Relaxed structures from a DFT study of interstitial H near the interface of HfO2/SiO2 on Si0.75Ge0.25(001) strained to Si

They can include metastable forms and reference structures, such as a clean host or a free molecule. Learned potentials proposed many of the starting structures, and made any amorphous part.

A periodic cell (Ge22H5Hf33O130Si100, net moment 1 μB), relaxed in HSE06:
290
Lattice="10.8885 0 0 0 10.8885 0 1.0626 -0.3853 38.1647" pbc="T T T"
O 2.836 2.747 0.103
Si 4.042 3.839 0.238
O 8.316 8.122 0.151
Si 9.478 9.257 0.211
Si 1.588 1.734 0.342
Si 2.001 7.063 0.293
Si 4.063 9.389 0.294
Si 7.201 6.977 0.413
Si 7.484 1.789 0.505
Si 9.117 3.555 0.505
Si 0.243 8.125 1.509
Ge 2.819 0.048 1.563
Si 8.511 0.039 1.633
Si 5.661 2.753 1.636
Si 3.069 5.503 1.627
Ge 5.582 8.175 1.641
Ge 8.287 5.378 1.749
Ge 0.053 2.75 1.77
Si 4.274 1.362 2.97
Ge 1.544 4.227 2.98
Si 9.8 6.781 2.965
Si 1.512 9.506 2.981
Ge 7.016 9.616 2.971
Si 6.902 4.076 3.15
Si 4.334 6.783 3.111
Si 9.751 1.285 3.176
Ge 8.389 8.15 4.343
Si 5.602 0.018 4.389
Ge 2.891 2.744 4.352
Si 8.332 2.697 4.437
Si 0.189 5.5 4.435
Si 2.903 8.166 4.362
Si 5.638 5.452 4.529
Si 0.232 10.821 4.465
Si 1.523 1.383 5.782
Si 6.959 1.354 5.767
Si 4.24 4.084 5.795
Si 9.725 4.087 5.779
Si 1.559 6.839 5.754
Si 7.044 6.81 5.824
Si 4.307 9.473 5.754
Si 9.723 9.506 5.775
H 3.91 1.091 6.048
Ge 8.351 -0.003 7.14
Si 3.082 0.133 7.066
Ge 5.615 2.72 7.169
Si 11.074 2.735 7.172
Ge 2.9 5.475 7.164
Si 8.426 5.479 7.169
Si 5.669 8.161 7.173
Ge 11.083 8.159 7.162
Si 9.724 1.369 8.532
Ge 7.01 4.137 8.541
Si 4.316 6.808 8.548
Ge 1.589 9.601 8.516
Si 4.317 1.385 8.643
Si 1.54 4.099 8.551
Si 9.737 6.809 8.599
Si 7.004 9.529 8.564
Si 11.04 0.009 9.902
Si 2.943 2.801 9.918
Si 5.634 5.47 9.948
Si 11.101 5.451 9.947
Ge 2.977 8.194 9.94
Si 8.364 8.185 9.94
Si 5.705 0.022 9.955
Ge 8.356 2.708 9.953
Si 1.55 1.397 11.134
Si 9.707 4.119 11.284
Si 1.566 6.82 11.314
Si 6.986 6.833 11.284
Si 9.7 9.546 11.345
Si 4.38 9.562 11.297
Si 7.009 1.347 11.407
Si 4.312 4.119 11.362
Ge 2.959 0.109 12.506
Ge 11.057 2.661 12.547
Ge 8.333 5.478 12.688
Si 2.984 5.55 12.696
Si 11.097 8.183 12.673
Si 8.346 -0.024 12.797
Si 5.659 2.732 12.763
Ge 5.689 8.189 12.752
Ge 1.568 4.083 13.873
Si 1.646 9.595 13.87
Si 4.287 1.332 14.075
Si 9.769 1.318 14.066
Si 9.741 6.853 14.069
Si 6.983 4.105 14.155
Si 4.241 6.914 14.188
Ge 7.039 9.524 14.347
Si 2.64 2.507 15.224
Si 10.912 5.212 15.219
Si 0.55 0.178 15.291
Si 8.706 2.968 15.314
Si 3.261 8.772 15.345
Si 5.845 5.759 15.448
Si 5.055 10.417 15.391
Si 8.255 7.833 15.626
O 1.567 1.38 15.719
O 9.809 4.103 15.775
O 7.066 6.752 15.879
H 0.78 5.816 16.334
O 3.056 3.301 16.575
O 8.172 2.199 16.654
O 11.2 10.252 16.698
H 5.293 -0.044 16.799
O 2.481 8.657 16.816
O 5.128 5.405 16.868
O 8.904 8.069 17.119
Si 1.283 9.369 17.67
O 6.477 3.546 18.047
Si 2.59 3.382 18.118
Si 7.863 2.718 18.153
O 1.072 3.986 18.236
O 10.047 5.917 18.168
Si 5.318 4.647 18.271
Si 9.797 7.504 18.359
O 11.226 8.258 18.366
O 9.227 3.477 18.635
O 2.668 1.907 18.744
O 3.83 4.214 18.78
Si 10.505 4.492 18.808
O 1.967 10.268 18.828
O 7.464 1.505 19.118
O 5.946 5.566 19.448
Si 2.059 0.756 19.677
O 9.023 7.75 19.79
O 11.443 1.258 20.046
O 6.659 10.078 20.13
Si 7.525 0.549 20.405
O 10.714 4.718 20.38
O 9.117 0.255 20.607
O 2.92 0.579 21.025
Si 6.374 5.186 20.964
Si 10.383 1.026 21.215
O 7.813 4.531 21.248
Si 9.192 7.984 21.387
Hf 5.991 8.797 21.452
O 5.266 4.164 21.595
O 6.367 6.658 21.663
O 7.06 1.21 21.793
O 3.237 5.763 21.83
O 10.349 8.944 21.781
Hf 9.703 4.459 21.988
O 4.148 8.229 22.042
O 10.026 2.409 22.057
O 9.308 6.57 22.23
O 7.843 8.555 22.197
O 2.843 3.15 22.331
O 1.552 7.71 22.31
Si 3.876 4.373 22.355
O 11.038 0.277 22.495
Si 3.01 7.192 22.532
O 5.409 10.256 22.735
Hf 3.128 1.037 22.935
O 11.268 4.804 23.31
Hf 0.694 9.237 23.292
O 2.59 9.96 23.443
Hf 7.568 6.632 23.485
Hf 6.572 0.847 23.683
O 4.883 1.935 23.733
O 1.577 1.82 23.88
O 3.831 4.603 24.009
O 6.462 5.007 23.986
Hf 10.429 1.543 24.11
O 8.846 4.863 24.105
O 8.398 1.982 24.162
O 3.342 7.212 24.204
O 5.872 7.605 24.209
Hf 1.835 3.83 24.336
Hf 4.438 9.193 24.286
O 11.454 7.827 24.821
Hf 10.416 6.032 24.888
O 8.719 7.436 24.942
O 10.634 10.611 24.894
O 6.213 10.153 25.052
O 3.705 0.33 25.228
Hf 7.49 3.606 25.176
Hf 5.034 5.916 25.151
O 10.996 3.062 25.418
O 1.367 5.483 25.615
O 6.566 1.675 25.686
Hf 4.529 2.185 25.867
O 2.706 3.004 26.05
O 5.576 4.005 26.092
Hf 2.148 7.314 26.169
O 3.701 8.772 26.185
O 6.69 6.263 26.49
O 3.746 6.023 26.668
O 8.603 9.761 26.68
O 9.779 5.991 26.765
Hf 6.82 -0.25 26.913
Hf 8.294 7.574 26.942
Hf 10.521 10.423 26.948
O 1.451 0.768 27.016
O 1.274 9.116 27.032
O 7.978 3.748 27.071
Hf 3.013 10.466 27.071
O 9.923 1.451 27.202
Hf 0.93 2.705 27.318
O 4.686 0.893 27.507
O 6.499 8.818 27.72
Hf 6.503 4.912 28.057
O 1.935 6.895 28.226
O 9.967 7.926 28.18
O 7.254 1.133 28.34
O 10.379 3.907 28.36
Hf 8.866 2.491 28.539
O 2.235 3.777 28.478
O 4.902 3.673 28.628
Hf 3.371 5.462 28.65
O 8.018 6.166 28.705
Hf 9.95 5.85 28.905
O 5.21 6.39 29.004
O 2.765 9.71 29.033
O 10.615 10.32 29.027
Hf 0.825 8.502 29.135
Hf 5.589 1.874 29.361
O 0.914 1.86 29.517
Hf 5.762 8.327 29.549
O 7.291 3.456 29.569
O 5.399 10.477 29.808
O 3.724 1.5 30.056
O 11.059 6.927 30.269
O 9.26 1.86 30.426
Hf 2.35 2.962 30.359
O 2.887 5.096 30.533
O 7.373 8.207 30.533
Hf 10.886 0.475 30.74
Hf 3.604 10.359 30.681
O 9.537 4.635 30.915
O 0.894 9.347 31.042
O 4.408 8.474 31.054
O 5.849 2.483 31.404
Hf 7.923 3.227 31.558
O 1.94 0.834 31.758
O 1.059 3.674 31.822
Si 10.578 4.481 32.128
Si 7.71 8.396 32.098
O 3.506 3.376 32.218
O 7.068 4.909 32.245
Hf 11.156 7.852 32.299
O 9.875 0.085 32.434
O 2.394 7.202 32.416
O 9.168 7.834 32.355
O 7.463 9.94 32.481
Hf 2.512 5.175 32.614
Si 4.824 2.587 32.671
O 7.811 1.693 32.793
O 11.237 5.798 32.772
O 6.504 7.578 32.912
O 3.209 9.829 32.857
O 4.244 1.108 33.036
Si 8.409 0.234 33.085
Si 2.737 0.462 33.148
O 4.729 5.942 33.1
Hf 4.052 7.941 33.119
O 9.771 3.57 33.236
Si 6.376 5.929 33.25
O 5.42 3.297 34.012
O 11.182 8.697 34.094
O 1.914 0.769 34.463
O 2.44 5.187 34.574
O 8.264 0.049 34.707
O 7.182 5.832 34.663
Si 9.979 3.413 34.895
O 3.415 7.596 34.973
O 11.504 2.865 35.239
O 8.791 2.478 35.425
O 9.622 4.887 35.435
O 9.26 7.442 35.407
O 3.48 2.51 35.495
Si 5.104 2.766 35.536
Si 10.754 8.115 35.526
Si 1.949 1.935 35.598
Si 8.482 6.041 35.625
Si 2.441 6.434 35.595
Si 7.8 1.219 35.716
O 6.19 1.541 35.653
O 11.824 6.96 35.879
O 5.441 3.744 36.797
O 10.811 9.181 36.78
O 1.859 1.235 37.054
O 2.848 5.864 37.064
O 7.863 5.973 37.123
O 8.1 0.763 37.225
H 10.667 3.602 37.348
H 5.783 9.586 37.26
O 4.005 7.921 37.976

A periodic cell (Ge44H9Hf66O260Si200, charge +1), relaxed in HSE06:
579
Lattice="10.8885 10.8885 0 -10.8885 10.8885 0 1.0626 -0.3853 38.1647" pbc="T T T"
O -8.038 13.645 0.112
O 2.853 13.628 0.101
O -2.556 8.129 0.156
Si -1.391 9.261 0.199
Si -6.838 14.744 0.229
Si 4.051 14.728 0.222
O -2.566 19.016 0.159
Si -1.408 20.154 0.205
Si 1.599 1.745 0.332
Si 2.01 7.057 0.288
Si -6.81 9.385 0.28
Si 4.077 9.389 0.285
Si 1.598 12.622 0.333
Si 2.003 17.943 0.29
Si -3.664 6.975 0.4
Si -3.679 17.867 0.408
Si -1.747 3.558 0.497
Si -3.385 12.685 0.496
Si 7.501 12.68 0.496
Si -1.746 14.454 0.5
Si 0.263 8.134 1.505
Ge -8.055 10.941 1.54
Si 0.25 19.021 1.504
Si 3.072 5.502 1.64
Ge -5.288 8.175 1.623
Ge 5.593 8.181 1.637
Si -2.349 10.939 1.624
Ge 2.83 10.937 1.552
Si 8.513 10.929 1.641
Si -5.204 13.665 1.621
Si 5.68 13.653 1.618
Si 3.062 16.369 1.623
Ge -2.575 5.379 1.741
Ge -2.582 16.272 1.744
Ge 0.068 2.751 1.771
Ge 0.069 13.643 1.769
Ge -3.831 9.595 2.942
Si -6.594 12.259 2.926
Si 4.299 12.254 2.939
Ge 1.556 4.213 2.995
Si -1.058 6.775 2.951
Si -9.368 9.527 2.961
Si 1.522 9.52 2.977
Ge 7.015 9.614 2.978
Ge 1.555 15.098 3.004
Si -1.073 17.673 2.96
Si -3.968 4.082 3.134
Si -6.533 6.763 3.074
Si 4.335 6.804 3.11
Si -3.974 14.984 3.145
Si -1.12 1.285 3.173
Si -1.117 12.179 3.179
Si -7.999 8.134 4.309
Ge -2.459 8.146 4.342
Si -5.216 10.954 4.324
Ge -2.486 19.04 4.345
Si -2.54 2.706 4.428
Si 0.205 5.504 4.443
Si 2.914 8.2 4.373
Si 5.61 10.929 4.383
Ge -7.938 13.634 4.353
Si -2.541 13.605 4.427
Ge 2.934 13.615 4.354
Si 0.194 16.393 4.441
Si -5.234 5.455 4.515
Si 5.65 5.479 4.519
Si -10.637 10.828 4.474
Si 0.264 10.842 4.474
Si -6.381 9.321 5.538
Si 1.536 1.421 5.773
Si -1.163 4.099 5.776
Si 4.256 4.119 5.788
Si -3.81 6.794 5.806
Si 7.04 6.833 5.829
Si 1.566 6.857 5.754
Si -1.137 9.515 5.772
Si 4.282 9.549 5.772
Si 9.728 9.518 5.775
Si -3.902 12.257 5.766
Si 1.59 12.254 5.806
Si 6.972 12.256 5.753
Si -1.159 14.984 5.786
Si 4.259 14.983 5.781
Si 1.567 17.731 5.763
H -7.243 10.198 6.553
Ge -2.519 10.889 7.135
Ge 8.347 10.892 7.14
Ge -5.277 13.62 7.141
Si 0.182 2.756 7.18
Si -2.47 5.458 7.187
Ge 2.901 5.489 7.166
Si -5.171 8.134 7.184
Ge 0.185 8.15 7.178
Si 5.655 8.198 7.169
Si 2.963 10.93 7.172
Si 0.209 13.621 7.16
Ge 5.611 13.605 7.151
Si -2.485 16.362 7.177
Ge 2.904 16.354 7.16
Ge 0.17 19.037 7.164
Si -8.166 11.171 7.419
Si -1.172 1.374 8.531
Ge -3.902 4.123 8.549
Si -6.582 6.809 8.538
Si 4.316 6.824 8.545
Si -1.149 12.261 8.526
Si 1.532 4.125 8.556
Si -1.168 6.806 8.602
Si -3.876 9.549 8.56
Si 7.001 9.538 8.567
Ge 1.567 9.573 8.551
Si 4.289 12.259 8.59
Ge -3.893 15.014 8.553
Si 1.536 14.99 8.553
Si -1.169 17.687 8.604
Ge 1.493 20.433 8.622
Si -6.574 12.336 8.66
Si 2.923 2.841 9.947
Si -2.535 8.189 9.947
Si 8.353 8.189 9.947
Si 0.143 10.895 9.916
Si 5.685 10.919 9.941
Si 2.942 13.682 9.904
Si -5.267 5.475 9.954
Si 0.197 5.459 9.963
Si 5.622 5.477 9.953
Ge -7.915 8.174 9.969
Ge 2.962 8.177 9.961
Si -5.202 10.912 9.95
Si 10.984 10.914 9.96
Ge -2.529 13.587 9.953
Ge 8.346 13.593 9.963
Si 0.204 16.336 9.953
Si 1.539 1.407 11.148
Si 1.547 12.287 11.133
Si -1.194 4.119 11.291
Si -3.914 6.838 11.285
Si 1.557 6.815 11.336
Si 6.977 6.837 11.287
Si -6.519 9.563 11.303
Si 4.371 9.561 11.293
Si -1.19 15.005 11.288
Si 1.555 17.695 11.332
Si 4.303 4.142 11.386
Si 9.663 9.546 11.38
Si -1.201 9.552 11.354
Si -3.889 12.237 11.404
Si 6.989 12.233 11.408
Si 4.296 15.005 11.36
Ge -7.941 11 12.513
Ge 2.951 10.996 12.508
Ge 0.165 13.548 12.548
Ge 0.157 2.668 12.562
Ge -2.569 5.482 12.693
Si 2.966 5.555 12.726
Si 0.196 8.186 12.684
Ge -2.566 16.368 12.691
Si 2.97 16.427 12.711
Si 0.197 19.071 12.685
Ge -5.205 8.192 12.761
Ge 5.681 8.196 12.758
Si -2.558 10.866 12.807
Si 8.314 10.869 12.823
Si -5.236 13.625 12.769
Si 5.648 13.626 12.768
Ge 1.555 4.085 13.895
Si -9.255 9.596 13.874
Si 1.636 9.598 13.873
Ge 1.555 14.967 13.886
Si -1.16 6.855 14.074
Si -6.611 12.226 14.077
Si -1.126 12.208 14.066
Si 4.275 12.225 14.075
Si 9.757 12.208 14.073
Si -1.158 17.74 14.075
Si -6.662 6.919 14.191
Si 4.23 6.928 14.2
Si -3.913 14.997 14.158
Si 6.971 14.998 14.157
Ge -3.859 9.526 14.357
Ge 7.02 9.524 14.367
Si 2.628 2.506 15.238
Si 0.008 5.217 15.232
Si 2.628 13.393 15.236
Si 0.012 16.101 15.228
Si 0.538 0.177 15.301
Si -2.196 2.972 15.321
Si 0.539 11.066 15.299
Si -2.192 13.856 15.319
Si -7.641 8.777 15.351
Si 3.245 8.781 15.355
Si -5.843 10.426 15.394
Si 5.04 10.43 15.401
Si -5.056 5.761 15.456
Si 5.835 5.761 15.457
Si -2.642 7.83 15.637
Si 8.247 7.829 15.638
O 1.554 1.38 15.727
O 1.551 12.271 15.729
O -1.095 4.108 15.78
O -1.089 14.991 15.778
O 7.063 6.743 15.887
O -3.832 6.751 15.884
H 0.767 5.826 16.342
H 0.774 16.708 16.337
O 3.052 3.297 16.583
O 3.05 14.188 16.58
O 0.297 10.246 16.699
O -2.733 13.088 16.651
O 8.152 13.092 16.654
O 0.3 21.133 16.701
O 2.465 8.653 16.82
H -5.6 10.855 16.801
H 5.282 10.862 16.807
O 2.469 19.541 16.817
O 5.118 5.398 16.871
O 5.118 16.289 16.871
O -1.994 8.069 17.125
O -1.99 18.958 17.125
Si 1.269 9.367 17.679
Si 1.274 20.254 17.678
Si 2.58 3.382 18.128
Si 2.58 14.271 18.125
O -4.428 14.425 18.053
O 6.462 14.43 18.057
O 1.061 3.985 18.232
O -0.851 5.915 18.167
Si -3.037 13.602 18.157
Si 7.85 13.605 18.16
O 1.06 14.872 18.231
O -0.849 16.802 18.164
Si 5.309 4.644 18.28
Si 5.307 15.535 18.28
Si -1.103 7.5 18.369
O 0.325 8.256 18.372
Si -1.099 18.388 18.367
O 0.33 19.142 18.371
O -1.672 3.476 18.631
O -1.673 14.365 18.628
O -8.227 12.796 18.749
O 2.662 12.795 18.746
O 3.818 4.219 18.786
Si -0.394 4.49 18.811
O -8.926 10.269 18.826
O 1.958 10.271 18.826
O 3.817 15.108 18.784
Si -0.394 15.377 18.809
O -3.427 12.382 19.113
O 7.459 12.384 19.115
O -4.95 5.57 19.449
O 5.943 5.565 19.448
Si -8.835 11.643 19.684
Si 2.053 11.645 19.682
O -1.878 7.745 19.794
O -1.875 18.633 19.793
O 0.548 1.254 20.047
O 0.548 12.146 20.047
O -4.234 10.072 20.129
O 6.654 10.072 20.129
O -0.181 4.716 20.381
Si -3.367 11.431 20.406
Si 7.52 11.431 20.406
O -0.182 15.603 20.379
O -1.775 11.139 20.605
O 9.112 11.139 20.604
Si -4.517 5.186 20.965
O -7.973 11.461 21.027
O 2.916 11.463 21.025
Si -4.516 16.073 20.966
Si -0.513 1.022 21.216
O -3.077 4.529 21.241
Si -0.512 11.912 21.216
O -3.077 15.417 21.244
Si -1.702 7.983 21.392
Si -1.701 18.871 21.391
Hf -4.902 8.795 21.456
Hf 5.987 8.794 21.456
O -5.624 15.05 21.593
O 5.264 15.051 21.593
O -4.522 6.657 21.665
O 6.367 6.657 21.663
O 3.235 5.759 21.83
O -0.54 8.94 21.776
O -3.832 12.095 21.792
O 7.056 12.095 21.792
O 3.235 16.648 21.83
O -0.539 19.829 21.775
Hf -1.191 4.456 21.992
O -6.744 8.226 22.041
O 4.145 8.226 22.04
Hf -1.189 15.344 21.992
O -0.868 2.407 22.056
O -0.868 13.295 22.057
O -1.585 6.569 22.232
O -3.048 8.556 22.203
O 7.841 8.555 22.201
O -1.584 17.457 22.232
O 2.843 3.146 22.33
O 1.549 7.706 22.309
O 2.842 14.034 22.33
O 1.549 18.595 22.31
Si 3.874 4.369 22.354
Si 3.874 15.258 22.354
O 0.141 0.273 22.496
Si 3.007 7.188 22.531
O 0.144 11.162 22.495
Si 3.007 18.077 22.532
O -5.486 10.257 22.736
O 5.403 10.256 22.735
Hf -7.761 11.922 22.939
Hf 3.127 11.923 22.937
O 0.377 4.802 23.309
Hf 0.691 9.233 23.291
O 0.378 15.69 23.309
Hf 0.691 20.122 23.291
O -8.302 9.957 23.444
O 2.587 9.957 23.443
Hf -3.324 6.632 23.489
Hf -3.323 17.52 23.488
Hf -4.319 11.733 23.683
Hf 6.569 11.733 23.683
O -6.007 12.823 23.734
O 4.881 12.822 23.734
O 1.574 1.817 23.879
O 1.575 12.706 23.879
O 3.829 4.6 24.008
O -4.43 5.005 23.986
O 3.829 15.488 24.008
O -4.429 15.894 23.986
Hf -0.463 1.54 24.111
O -2.046 4.86 24.105
Hf -0.462 12.428 24.111
O -2.045 15.749 24.105
O 3.339 7.209 24.204
O -5.02 7.604 24.209
O 5.869 7.604 24.208
O -2.493 12.869 24.161
O 8.395 12.869 24.161
O 3.339 18.098 24.204
Hf 1.833 3.827 24.334
Hf -6.454 9.191 24.286
Hf 4.434 9.191 24.286
Hf 1.833 14.716 24.335
O 0.564 7.824 24.82
O 0.563 18.713 24.82
Hf -0.474 6.029 24.888
O -2.17 7.435 24.943
O -0.257 10.608 24.894
O 10.632 10.608 24.894
Hf -0.474 16.917 24.888
O -2.171 18.323 24.943
Hf 5.031 5.913 25.15
O -4.678 10.151 25.051
O 6.211 10.15 25.051
O -7.186 11.216 25.227
O 3.703 11.216 25.227
Hf -3.4 14.492 25.175
Hf 7.487 14.492 25.175
Hf 5.03 16.801 25.151
O 0.106 3.061 25.418
O 0.106 13.95 25.417
O 1.365 5.48 25.614
O 1.365 16.368 25.615
O -4.324 12.561 25.686
O 6.564 12.561 25.686
Hf -6.361 13.073 25.867
Hf 4.527 13.072 25.866
O 2.703 3.002 26.049
O 2.703 13.891 26.05
O -5.314 14.892 26.092
O 5.574 14.891 26.092
Hf 2.146 7.311 26.168
O -7.19 8.769 26.185
O 3.699 8.769 26.185
Hf 2.146 18.2 26.169
O -4.199 6.261 26.489
O 6.689 6.261 26.489
O 3.744 6.021 26.668
O -2.287 9.76 26.679
O 8.601 9.759 26.679
O 3.744 16.909 26.669
O -1.112 5.989 26.765
O -1.112 16.878 26.765
Hf -2.597 7.573 26.942
Hf 8.292 7.573 26.941
Hf -0.369 10.422 26.947
Hf 10.519 10.421 26.947
Hf -4.07 10.636 26.912
Hf 6.818 10.635 26.912
O 1.449 0.767 27.017
O 1.272 9.114 27.031
O 1.449 11.655 27.018
O 1.272 20.002 27.032
O -2.912 3.745 27.07
Hf -7.877 10.465 27.069
Hf 3.011 10.464 27.069
O -2.912 14.634 27.07
O -0.967 1.449 27.2
O -0.967 12.338 27.2
Hf 0.928 2.704 27.315
Hf 0.928 13.593 27.315
O -6.205 11.78 27.507
O 4.683 11.78 27.507
O -4.39 8.814 27.72
O 6.499 8.814 27.72
Hf -4.387 4.91 28.056
Hf -4.387 15.799 28.056
O 1.931 6.892 28.225
O -0.922 7.924 28.18
O 1.93 17.78 28.225
O -0.922 18.813 28.18
O -3.635 12.018 28.34
O 7.253 12.018 28.34
O -0.511 3.904 28.36
O -0.511 14.793 28.361
O 2.234 3.776 28.478
Hf -2.024 13.378 28.537
Hf 8.864 13.377 28.536
O 2.233 14.664 28.478
Hf 3.369 5.461 28.649
O -5.988 14.559 28.628
O 4.899 14.56 28.629
Hf 3.369 16.349 28.649
O -2.872 6.164 28.706
O -2.872 17.053 28.706
Hf -0.94 5.848 28.902
Hf -0.94 16.738 28.902
O -5.68 6.388 29.005
O 5.208 6.388 29.005
O -8.125 9.706 29.031
O 2.764 9.706 29.031
O -0.275 10.319 29.027
O 10.614 10.319 29.028
Hf 0.824 8.501 29.131
Hf 0.824 19.389 29.132
Hf -5.3 12.76 29.357
Hf 5.587 12.76 29.357
O 0.915 1.858 29.52
Hf -5.123 8.324 29.548
Hf 5.764 8.324 29.549
O 0.913 12.747 29.52
O -3.599 14.343 29.568
O 7.289 14.342 29.568
O -5.492 10.47 29.805
O 5.396 10.471 29.805
O -7.163 12.384 30.059
O 3.724 12.385 30.058
O 0.168 6.926 30.27
O 0.167 17.816 30.272
Hf 2.352 2.959 30.357
O -1.631 12.746 30.427
O 9.258 12.746 30.426
Hf 2.35 13.847 30.358
O 2.887 5.095 30.534
O -3.512 8.209 30.534
O 7.375 8.207 30.534
O 2.886 15.984 30.534
Hf -7.286 10.353 30.678
Hf 3.602 10.354 30.678
Hf -0.003 11.362 30.739
Hf 10.887 11.363 30.738
O -1.352 4.632 30.916
O -1.352 15.52 30.917
O 0.898 9.346 31.04
O 0.899 20.235 31.041
O -6.479 8.47 31.055
O 4.409 8.47 31.056
O -5.036 13.367 31.403
O 5.851 13.365 31.402
Hf -2.965 14.114 31.554
Hf 7.923 14.112 31.554
O 1.943 0.832 31.761
O 1.062 3.672 31.821
O 1.941 11.72 31.76
O 1.061 14.561 31.823
Si -0.307 4.478 32.126
Si -3.177 8.399 32.099
Si 7.711 8.398 32.099
Si -0.308 15.368 32.127
O 3.509 3.375 32.218
O -3.817 4.907 32.244
O 3.508 14.264 32.218
O -3.816 15.796 32.247
Hf 0.269 7.848 32.291
Hf 0.268 18.739 32.293
O 2.396 7.2 32.418
O -1.719 7.836 32.36
O -1.011 10.973 32.437
O 9.878 10.973 32.435
O 2.395 18.089 32.42
O -1.72 18.724 32.361
O -3.425 9.941 32.485
O 7.463 9.941 32.483
Hf 2.514 5.174 32.61
Hf 2.513 16.063 32.61
Si -6.062 13.473 32.669
Si 4.825 13.472 32.667
O 0.35 5.795 32.772
O -3.075 12.585 32.801
O 7.814 12.584 32.799
O 0.35 16.686 32.773
O -4.382 7.578 32.913
O 6.506 7.578 32.914
O -7.674 9.828 32.86
O 3.212 9.827 32.86
O -6.641 11.998 33.046
O 4.245 11.996 33.043
O 4.732 5.94 33.102
Hf -6.833 7.94 33.115
Hf 4.055 7.94 33.115
Si -2.478 11.124 33.085
Si 8.411 11.123 33.084
Si -8.147 11.349 33.147
Si 2.739 11.348 33.147
O 4.732 16.829 33.103
O -1.112 3.567 33.237
Si -4.509 5.929 33.246
Si 6.379 5.929 33.248
O -1.112 14.458 33.24
O -5.463 14.186 34.009
O 5.425 14.182 34.007
O 0.305 8.696 34.09
O 0.299 19.586 34.093
O 1.921 0.77 34.465
O 1.917 11.657 34.465
O 2.442 5.182 34.575
O 2.438 16.075 34.575
O -3.699 5.832 34.661
O -2.622 10.939 34.71
O 8.269 10.937 34.708
O -3.702 16.721 34.664
Si -0.903 3.413 34.891
Si -0.903 14.304 34.894
O 3.422 7.594 34.977
O 3.421 18.486 34.978
O 0.622 2.867 35.244
O 0.621 13.756 35.247
O -1.257 4.887 35.437
O -1.619 7.444 35.41
O -2.087 13.37 35.437
O 8.802 13.368 35.435
O -1.26 15.777 35.442
O -1.624 18.333 35.415
O 3.487 2.515 35.503
Si -0.123 8.114 35.518
O 3.486 13.399 35.5
Si -5.778 13.661 35.531
Si 5.11 13.655 35.529
Si -0.129 19.006 35.522
Si 1.956 1.939 35.592
Si -2.397 6.042 35.615
Si 2.447 6.432 35.591
Si 1.954 12.825 35.594
Si -2.402 16.931 35.621
Si 2.444 17.325 35.59
Si -3.082 12.112 35.715
Si 7.809 12.109 35.714
O -4.692 12.44 35.667
O 6.198 12.435 35.664
O 0.943 6.961 35.887
O 0.941 17.856 35.891
O -0.066 9.185 36.773
O -5.447 14.648 36.793
O 5.443 14.642 36.789
O -0.076 20.077 36.779
O 1.868 1.241 37.053
O 2.852 5.859 37.065
O -3.012 5.975 37.118
O 1.864 12.126 37.054
O 2.848 16.751 37.064
O -3.02 16.864 37.123
H -5.101 9.575 37.238
H 5.791 9.582 37.248
O 8.113 11.647 37.225
O -2.781 11.652 37.227
H -0.182 3.617 37.35
H -0.188 14.516 37.352
O -6.865 7.905 37.989
O 4.029 7.905 37.981
